Relaxed structures: I4/m Hf5Te4(100) on Im-3m K(110)

2 cells of Hf5Te4(100) on 4 of K(110), with [001] along [1-10]; the film is strained by −0.5% and −0.6% in the plane and +0.7% along its normal. The learned potential PET-MAD placed the film on the substrate, for up to three pairs of terminations. DFT then relaxed up to 6 Å on each side of the interface, with the rest of the substrate held and the rest of the film rigid, and the same atoms of each slab alone.

The interface (30 Hf, 16 K and 24 Te atoms), relaxed in r2SCAN+rVV10:
70
Lattice="-6.1246 4.3307 0 -6.1246 -8.6614 0 0 0 43.2" pbc="T T F"
K -10.717 -2.167 6.564
K -6.123 -2.167 6.564
K -7.654 2.164 6.564
K -3.061 2.164 6.564
K -7.656 -4.331 10.308
K -3.062 -4.331 10.308
K -4.593 0 10.308
K 0 0 10.308
K -1.572 -2.203 13.902
K -9.039 -6.291 13.98
K -6.275 -2.403 13.989
K -10.669 -2.135 14.027
K -4.754 0.063 16.875
K -6.206 -8.593 17.588
K -9.062 -0.148 17.966
Te -3.007 -1.269 19.344
Te -5.957 1.182 19.857
K -7.189 -3.806 20.898
Hf -3.248 1.213 21.004
Hf -0.683 -0.622 21.08
Hf -2.293 -3.058 21.62
Hf -4.97 -1.086 21.57
Te -10.158 -4.756 22.178
Te -6.954 -6.761 22.455
Hf -5.699 1.528 22.947
Hf -2.619 -0.614 23.131
Te -7.429 -0.946 23.325
Te -4.418 -3.123 23.517
Hf -9.129 -6.463 24.375
Hf -12.097 -4.362 24.38
Hf -5.033 -0.687 24.991
Hf -8.025 1.401 24.986
Te -7.52 -4.276 25.288
Te -10.564 -2.116 25.291
Te -2.299 -0.146 26.004
Te -5.361 2.019 26.004
Hf -4.858 -3.766 26.287
Hf -7.92 -1.601 26.287
Hf -6.835 -6.578 26.914
Hf -9.897 -4.413 26.914
Te -5.447 -1.355 27.779
Te -8.509 0.81 27.779
Hf -7.202 -3.843 28.327
Hf -10.265 -1.677 28.327
Te -8.954 -6.329 28.876
Te -12.017 -4.164 28.876
Hf -4.505 -3.272 29.738
Hf -7.567 -1.107 29.738
Hf -6.483 -6.08 30.365
Hf -9.545 -3.915 30.365
Te -2.917 -1.04 30.649
Te -5.979 1.125 30.649
Te -6.891 -3.403 31.354
Te -9.953 -1.237 31.354
Hf -3.296 1.676 31.665
Hf -6.359 3.841 31.665
Hf -5.322 -1.188 32.282
Hf -8.384 0.977 32.282
Te -6.926 -6.701 33.188
Te -9.988 -4.536 33.188
Hf -2.605 -0.587 33.635
Hf -5.667 1.578 33.635
Te -4.36 -3.074 34.308
Te -7.422 -0.908 34.308
Hf -3.079 1.989 34.953
Hf -6.141 4.154 34.953
Hf -4.841 -0.505 35.535
Hf -7.903 1.661 35.535
Te -2.265 -0.112 36.783
Te -5.327 2.053 36.783

The strained slab of I4/m Hf5Te4(100) alone (30 Hf and 24 Te atoms), relaxed in r2SCAN+rVV10:
54
Lattice="-6.1246 4.3307 0 -6.1246 -8.6614 0 0 0 30.24" pbc="T T F"
Te -2.949 -1.042 6.698
Te -6.011 1.124 6.698
Hf -3.437 1.516 7.911
Hf -6.499 3.682 7.911
Hf -5.217 -1.001 8.512
Hf -8.279 1.165 8.512
Te -6.981 -6.745 9.162
Te -10.044 -4.58 9.162
Hf -2.627 -0.586 9.806
Hf -5.689 1.58 9.806
Te -4.414 -3.114 10.279
Te -7.477 -0.948 10.279
Hf -9.076 -6.459 11.18
Hf -12.139 -4.293 11.18
Hf -4.983 -0.671 11.773
Hf -8.046 1.495 11.773
Te -7.513 -4.254 12.091
Te -10.575 -2.089 12.091
Te -2.296 -0.117 12.798
Te -5.358 2.049 12.798
Hf -4.855 -3.736 13.08
Hf -7.917 -1.571 13.08
Hf -6.832 -6.548 13.707
Hf -9.895 -4.383 13.707
Te -5.444 -1.325 14.572
Te -8.507 0.84 14.572
Hf -7.2 -3.813 15.12
Hf -10.262 -1.647 15.12
Te -8.952 -6.299 15.669
Te -12.014 -4.134 15.669
Hf -4.502 -3.242 16.531
Hf -7.565 -1.077 16.531
Hf -6.48 -6.05 17.158
Hf -9.543 -3.885 17.158
Te -2.914 -1.01 17.442
Te -5.976 1.155 17.442
Te -6.888 -3.373 18.147
Te -9.95 -1.207 18.147
Hf -3.294 1.706 18.458
Hf -6.356 3.871 18.458
Hf -5.319 -1.158 19.075
Hf -8.381 1.007 19.075
Te -6.923 -6.671 19.981
Te -9.986 -4.506 19.981
Hf -2.602 -0.557 20.428
Hf -5.664 1.608 20.428
Te -4.357 -3.044 21.101
Te -7.419 -0.878 21.101
Hf -3.076 2.019 21.746
Hf -6.138 4.184 21.746
Hf -4.838 -0.475 22.328
Hf -7.901 1.69 22.328
Te -2.263 -0.082 23.576
Te -5.325 2.083 23.576
